Relaxed surfaces of ScNiAs (F-43m)

Miller indices refer to the conventional cell with roughly a = 5.8 Å. A slab's termination, or an adsorbate's site, needn't be the most stable one. Unless it was free, the lattice is the bulk crystal's, which may come from another functional.

A (110) slab (4 As, 4 Ni and 4 Sc atoms), relaxed in r2SCAN:
12
Lattice="4.0962 0 0 0 5.7928 0 0 0 21.0442" pbc="T T F"
As 0 0.029 7.413
Sc 0 2.943 7.474
Ni 2.048 1.415 7.587
As 2.048 2.911 9.458
Ni 0 4.297 9.506
Sc 2.048 5.784 9.489
Ni 2.048 1.4 11.538
As 0 0.015 11.586
Sc 0 2.888 11.555
Ni 0 4.312 13.457
Sc 2.048 0.046 13.571
As 2.048 2.925 13.631

A (110) slab with H added as an adsorbate (8 As, 1 H, 8 Ni and 8 Sc atoms), relaxed in r2SCAN with the first 12 atoms held:
25
Lattice="4.0962 5.7928 0 -4.0962 5.7928 0 0 0 21.0442" pbc="T T F"
As 0 0.029 6.163
Sc 0 2.943 6.224
As 0 5.822 6.163
Sc 0 8.735 6.224
Ni -2.048 7.208 6.337
Ni 2.048 7.208 6.337
As -2.048 2.911 8.208
As 2.048 2.911 8.208
Sc -2.048 5.784 8.239
Sc 2.048 5.784 8.239
Ni 0 4.297 8.256
Ni 0 10.089 8.256
Sc 0 2.886 10.299
Ni -2.058 7.201 10.303
Ni 2.059 7.2 10.304
Sc 0 8.674 10.317
As 0 11.568 10.277
As 0 5.813 10.37
Ni 0 4.304 12.217
As -2.053 2.951 12.317
As 2.053 2.951 12.317
Ni -0.001 10.135 12.318
Sc -2.133 5.874 12.385
Sc 2.131 5.875 12.386
H 0 11.316 13.405

A (110) slab (8 As, 8 Ni and 8 Sc atoms), relaxed in HSE06+D4 with the first 12 atoms held:
24
Lattice="4.0962 5.7928 0 -4.0962 5.7928 0 0 0 21.0442" pbc="T T F"
As 0 0.029 6.163
Sc 0 2.943 6.224
As 0 5.822 6.163
Sc 0 8.735 6.224
Ni -2.048 7.208 6.337
Ni 2.048 7.208 6.337
As -2.048 2.911 8.208
As 2.048 2.911 8.208
Sc -2.048 5.784 8.239
Sc 2.048 5.784 8.239
Ni 0 4.297 8.256
Ni 0 10.089 8.256
Ni -2.048 7.202 10.242
Ni 2.048 7.202 10.242
As 0 0.023 10.293
Sc 0 2.882 10.275
As 0 5.815 10.293
Sc 0 8.674 10.275
Ni 0 4.313 12.162
Sc -2.048 5.825 12.228
Sc 2.048 5.825 12.228
Ni 0 10.106 12.162
As -2.048 2.913 12.319
As 2.048 2.913 12.319

A (110) slab with H added as an adsorbate (8 As, 1 H, 8 Ni and 8 Sc atoms, net moment 1 μB), relaxed in HSE06+D4 with the first 12 atoms held:
25
Lattice="4.0962 5.7928 0 -4.0962 5.7928 0 0 0 21.0442" pbc="T T F"
As 0 0.029 6.163
Sc 0 2.943 6.224
As 0 5.822 6.163
Sc 0 8.735 6.224
Ni -2.048 7.208 6.337
Ni 2.048 7.208 6.337
As -2.048 2.911 8.208
As 2.048 2.911 8.208
Sc -2.048 5.784 8.239
Sc 2.048 5.784 8.239
Ni 0 4.297 8.256
Ni 0 10.089 8.256
As 0 0.003 10.247
Ni -2.053 7.217 10.247
Ni 2.053 7.217 10.247
Sc 0 2.9 10.268
As 0 5.837 10.319
Sc 0 8.677 10.279
Ni 0 4.366 12.169
As -2.019 2.936 12.27
As 2.019 2.936 12.27
Sc -2.108 5.89 12.28
Sc 2.108 5.89 12.28
Ni 0 10.052 12.448
H 0 11.416 13.325
